Relaxed structures: CsGaSe2

In CsGaSe2, one Se atom in 16 was replaced by Cl, As or Bi. All runs used one cell of 32 atoms, in which the atoms and the lattice relaxed.

Cl substituting for Se in CsGaSe2 (C2/c), 1 in 16, spin-polarized, relaxed in HSE06:
32
Lattice="6.3198 6.4079 -5.9206 6.3042 -6.2611 -5.78 -3.0946 0.1248 -11.7563" pbc="T T T"
Cs 7.732 -1.555 -19.032
Se 4.372 -1.106 -17.208
Ga 2.608 0.303 -16.306
Cs 2.565 -4.333 -16.13
Ga 10.451 0.236 -16.088
Cs 6.524 1.955 -16.073
Se 8.646 -1.112 -15.192
Se 4.681 5.281 -15.235
Se 3.276 1.58 -14.369
Ga 1.666 -0.025 -13.375
Cs 5.333 -1.585 -13.226
Ga 9.292 0.09 -13.185
Se 7.499 1.439 -12.269
Se -0.061 1.266 -12.157
Se 3.515 -4.858 -12.114
Se 5.9 5.136 -11.271
Se 9.904 -1.178 -11.217
Cl 1.98 -1.349 -10.354
Ga 8.11 0.165 -10.3
Cs 4.059 1.875 -10.284
Ga 0.232 0.143 -10.095
Se 6.282 -1.161 -9.424
Se 8.743 1.378 -8.297
Se 4.796 -4.989 -8.159
Se 0.796 1.429 -8.145
Ga 6.903 0.062 -7.422
Cs 6.993 4.655 -7.446
Ga -1.017 0.057 -7.28
Cs 3.043 -1.758 -7.156
Se 5.132 1.446 -6.536
Cs 1.762 1.872 -4.503
Se 3.851 -1.14 -3.703

Cl substituting for Se in CsGaSe2 (C2/c), 1 in 16, spin-polarized, relaxed in PBEsol:
32
Lattice="6.1706 6.2201 -5.8788 6.1705 -6.114 -5.7627 -2.8198 0.1055 -11.4748" pbc="T T T"
Cs 7.713 -1.518 -18.763
Se 4.497 -1.164 -16.875
Ga 2.744 0.261 -15.975
Ga 10.315 0.173 -15.914
Cs 6.534 1.843 -15.882
Cs 2.711 -4.282 -15.837
Se 8.52 -1.195 -15.034
Se 4.699 5.022 -15.023
Se 3.418 1.607 -14.09
Cs 5.328 -1.562 -13.072
Ga 1.814 -0.002 -13.071
Ga 9.142 0.049 -13.048
Se 7.357 1.422 -12.159
Se 3.556 -4.719 -11.979
Se 0.043 1.326 -11.944
Se 9.74 -1.237 -11.087
Se 5.897 4.901 -11.078
Cl 2.098 -1.348 -10.266
Ga 7.952 0.133 -10.197
Cs 4.041 1.756 -10.221
Ga 0.348 0.142 -9.921
Se 6.136 -1.211 -9.333
Se 8.567 1.388 -8.217
Se 4.779 -4.814 -8.051
Se 0.963 1.396 -7.972
Ga 6.743 0.048 -7.351
Cs 6.824 4.537 -7.363
Cs 3.038 -1.69 -7.071
Ga -0.85 0.017 -7.128
Se 4.974 1.437 -6.471
Cs 1.76 1.773 -4.361
Se 3.757 -1.21 -3.635

Cl substituting for Se in CsGaSe2 (C2/c), 1 in 16, spin-polarized, relaxed in r2SCAN:
32
Lattice="6.2486 6.3975 -5.9282 6.2426 -6.2613 -5.7887 -2.9025 0.1275 -11.6006" pbc="T T T"
Cs 7.775 -1.544 -18.929
Se 4.476 -1.122 -17.06
Ga 2.724 0.298 -16.153
Cs 2.706 -4.335 -15.969
Ga 10.417 0.214 -16.037
Cs 6.576 1.952 -16.023
Se 4.736 5.243 -15.154
Se 8.619 -1.142 -15.145
Se 3.377 1.642 -14.26
Cs 5.369 -1.598 -13.178
Ga 1.81 0.026 -13.223
Ga 9.239 0.087 -13.149
Se 7.455 1.449 -12.242
Se 3.586 -4.845 -12.051
Se 0.064 1.317 -12.033
Se 9.829 -1.2 -11.187
Se 5.917 5.097 -11.201
Cl 2.075 -1.364 -10.307
Ga 8.041 0.156 -10.28
Cs 4.052 1.841 -10.309
Ga 0.337 0.141 -10.001
Se 6.221 -1.181 -9.409
Se 8.649 1.398 -8.288
Se 4.807 -4.969 -8.113
Se 0.919 1.413 -8.054
Ga 6.82 0.067 -7.417
Cs 6.907 4.642 -7.422
Ga -0.897 0.046 -7.197
Cs 3.069 -1.762 -7.108
Se 5.047 1.444 -6.53
Cs 1.78 1.859 -4.395
Se 3.821 -1.179 -3.655

As substituting for Se in CsGaSe2 (C2/c), 1 in 16, spin-polarized, relaxed in HSE06:
32
Lattice="6.4128 6.4307 -5.7421 6.3777 -6.349 -5.6925 -3.0551 0.0371 -11.4118" pbc="T T T"
Cs 7.903 -1.717 -18.578
Se 4.516 -1.235 -16.604
Cs 2.744 -4.528 -15.693
Ga 2.722 0.119 -15.698
Ga 10.649 0.153 -15.725
Cs 6.615 1.798 -15.639
Se 4.903 5.144 -14.87
Se 0.913 -1.236 -14.841
Se 8.841 -1.206 -14.849
Se 3.335 1.368 -13.716
Cs 5.516 -1.765 -12.89
Ga 9.432 0.046 -12.86
Ga 1.538 -0.017 -12.827
Se 3.647 -5.028 -11.966
Se -0.282 1.355 -11.963
Se 7.622 1.394 -11.984
As 2.18 -1.346 -10.864
Se 10.006 -1.231 -10.886
Se 6.085 5.153 -10.9
Ga 0.34 0.041 -10.001
Ga 8.203 0.123 -10.006
Cs 4.303 1.942 -9.989
Se 6.371 -1.208 -9.145
Se 4.826 -5.032 -7.991
Se 0.901 1.325 -8.008
Se 8.8 1.371 -8.019
Ga -0.914 -0.024 -7.15
Ga 6.982 0.026 -7.15
Cs 7.024 4.669 -7.158
Cs 3.037 -1.762 -7.076
Se 5.192 1.379 -6.249
Cs 1.818 1.828 -4.247

As substituting for Se in CsGaSe2 (C2/c), 1 in 16, spin-polarized, relaxed in PBEsol:
32
Lattice="6.2069 6.2434 -5.7359 6.1801 -6.1796 -5.696 -2.8055 0.0295 -11.2378" pbc="T T T"
Cs 7.768 -1.651 -18.433
Se 4.553 -1.279 -16.444
Ga 10.375 0.135 -15.645
Cs 6.537 1.734 -15.554
Cs 2.808 -4.445 -15.535
Ga 2.782 0.1 -15.528
Se 8.586 -1.245 -14.772
Se 1.006 -1.284 -14.651
Se 4.814 4.925 -14.748
Se 3.404 1.386 -13.577
Cs 5.424 -1.691 -12.8
Ga 9.177 0.035 -12.803
Ga 1.643 -0.028 -12.657
Se 3.579 -4.83 -11.875
Se 7.381 1.403 -11.934
Se -0.174 1.363 -11.818
Se 9.747 -1.273 -10.849
Se 5.984 4.938 -10.815
As 2.3 -1.371 -10.72
Ga 7.96 0.106 -9.977
Ga 0.46 0.015 -9.883
Cs 4.206 1.843 -9.913
Se 6.14 -1.247 -9.12
Se 8.558 1.38 -8.01
Se 4.76 -4.835 -7.939
Se 1 1.337 -7.903
Cs 6.802 4.553 -7.15
Ga -0.803 -0.026 -7.056
Ga 6.758 0.013 -7.141
Cs 2.99 -1.697 -7.012
Se 4.99 1.388 -6.235
Cs 1.791 1.739 -4.216

As substituting for Se in CsGaSe2 (C2/c), 1 in 16, spin-polarized, relaxed in r2SCAN:
32
Lattice="6.2948 6.4059 -5.758 6.2766 -6.3466 -5.7147 -2.9058 0.0352 -11.3413" pbc="T T T"
Cs 7.842 -1.727 -18.553
Se 4.543 -1.266 -16.566
Ga 10.508 0.124 -15.73
Cs 6.595 1.8 -15.65
Cs 2.791 -4.531 -15.643
Ga 2.768 0.102 -15.644
Se 0.978 -1.263 -14.763
Se 8.714 -1.242 -14.844
Se 4.864 5.101 -14.837
Se 3.38 1.378 -13.683
Cs 5.48 -1.77 -12.882
Ga 9.297 0.034 -12.87
Ga 1.605 -0.015 -12.766
Se 7.501 1.392 -11.986
Se 3.632 -5.012 -11.944
Se -0.208 1.367 -11.903
Se 9.863 -1.265 -10.909
Se 6.026 5.106 -10.891
As 2.24 -1.359 -10.819
Ga 0.412 0.031 -9.957
Ga 8.074 0.102 -10.022
Cs 4.246 1.912 -9.974
Se 6.255 -1.24 -9.151
Se 4.795 -5.011 -7.997
Se 0.96 1.334 -7.972
Se 8.665 1.371 -8.049
Ga 6.863 0.015 -7.169
Cs 6.891 4.644 -7.18
Cs 3.022 -1.772 -7.056
Ga -0.843 -0.026 -7.114
Se 5.089 1.379 -6.255
Cs 1.804 1.818 -4.245

Bi substituting for Se in CsGaSe2 (C2/c), 1 in 16, spin-polarized, relaxed in HSE06:
32
Lattice="6.5062 6.5002 -5.8179 6.4149 -6.3196 -5.7249 -3.0152 0.0623 -11.4427" pbc="T T T"
Cs 8.034 -1.593 -18.696
Se 4.567 -1.173 -16.731
Ga 2.789 0.206 -15.817
Ga 10.777 0.292 -15.836
Cs 2.805 -4.468 -15.737
Cs 6.579 1.857 -15.674
Se 8.958 -1.062 -14.968
Se 4.986 5.262 -14.966
Se 0.973 -1.133 -14.943
Se 3.403 1.464 -13.842
Cs 5.774 -1.697 -13.11
Ga 9.548 0.167 -12.958
Ga 1.662 0.031 -12.907
Se 7.729 1.497 -12.072
Se 3.703 -4.969 -12.014
Se -0.144 1.36 -11.96
Se 10.096 -1.138 -10.994
Se 6.165 5.245 -10.97
Bi 2.481 -1.576 -10.866
Ga 8.289 0.204 -10.099
Cs 4.375 2.045 -10.054
Ga 0.415 -0.001 -10.002
Se 6.44 -1.12 -9.262
Se 8.873 1.426 -8.09
Se 4.855 -4.986 -8.009
Se 0.948 1.309 -7.996
Ga -0.899 -0.006 -7.162
Ga 7.033 0.089 -7.246
Cs 7.146 4.758 -7.238
Cs 3.054 -1.731 -6.958
Se 5.251 1.448 -6.341
Cs 1.826 1.88 -4.252

Bi substituting for Se in CsGaSe2 (C2/c), 1 in 16, spin-polarized, relaxed in PBEsol:
32
Lattice="6.2975 6.3122 -5.8047 6.1841 -6.1546 -5.7598 -2.7466 0.0128 -11.2793" pbc="T T T"
Cs 7.883 -1.589 -18.582
Se 4.592 -1.276 -16.614
Ga 10.476 0.283 -15.79
Ga 2.852 0.125 -15.655
Cs 6.476 1.762 -15.653
Cs 2.874 -4.438 -15.637
Se 8.68 -1.096 -14.926
Se 4.903 5 -14.832
Se 1.088 -1.256 -14.743
Se 3.484 1.414 -13.714
Cs 5.661 -1.644 -13.062
Ga 9.259 0.163 -12.933
Ga 1.803 -0.06 -12.727
Se 7.449 1.506 -12.055
Se 3.601 -4.785 -11.978
Se 0.004 1.308 -11.818
Se 9.793 -1.178 -10.99
Se 6.069 5.037 -10.874
Bi 2.658 -1.662 -10.694
Ga 8.004 0.191 -10.102
Cs 4.24 1.952 -10.003
Ga 0.562 -0.093 -9.883
Se 6.163 -1.155 -9.259
Se 8.594 1.434 -8.11
Se 4.755 -4.775 -7.998
Se 1.059 1.292 -7.907
Ga 6.776 0.076 -7.255
Cs 6.915 4.647 -7.22
Ga -0.777 -0.027 -7.081
Cs 3.012 -1.674 -6.879
Se 5.033 1.457 -6.316
Cs 1.822 1.787 -4.212

Bi substituting for Se in CsGaSe2 (C2/c), 1 in 16, spin-polarized, relaxed in r2SCAN:
32
Lattice="6.3761 6.4698 -5.8229 6.2999 -6.3348 -5.7649 -2.8642 0.0339 -11.3824" pbc="T T T"
Cs 7.951 -1.656 -18.689
Se 4.572 -1.248 -16.717
Ga 10.62 0.237 -15.852
Ga 2.821 0.147 -15.771
Cs 2.85 -4.52 -15.713
Cs 6.546 1.806 -15.723
Se 8.819 -1.128 -14.973
Se 1.033 -1.204 -14.865
Se 4.938 5.184 -14.919
Se 3.44 1.436 -13.823
Cs 5.707 -1.732 -13.115
Ga 9.391 0.134 -12.98
Ga 1.728 -0.004 -12.849
Se 7.582 1.473 -12.093
Se 3.672 -4.991 -12.02
Se -0.066 1.346 -11.905
Se 9.927 -1.188 -11.025
Se 6.107 5.19 -10.947
Bi 2.539 -1.625 -10.816
Ga 8.133 0.17 -10.128
Cs 4.291 2.008 -10.059
Ga 0.489 -0.033 -9.956
Se 6.298 -1.165 -9.274
Se 8.713 1.417 -8.135
Se 4.814 -4.978 -8.037
Se 1.003 1.307 -7.967
Ga 6.891 0.069 -7.272
Cs 6.999 4.727 -7.24
Ga -0.825 -0.025 -7.13
Cs 3.049 -1.755 -6.943
Se 5.132 1.439 -6.343
Cs 1.823 1.865 -4.244
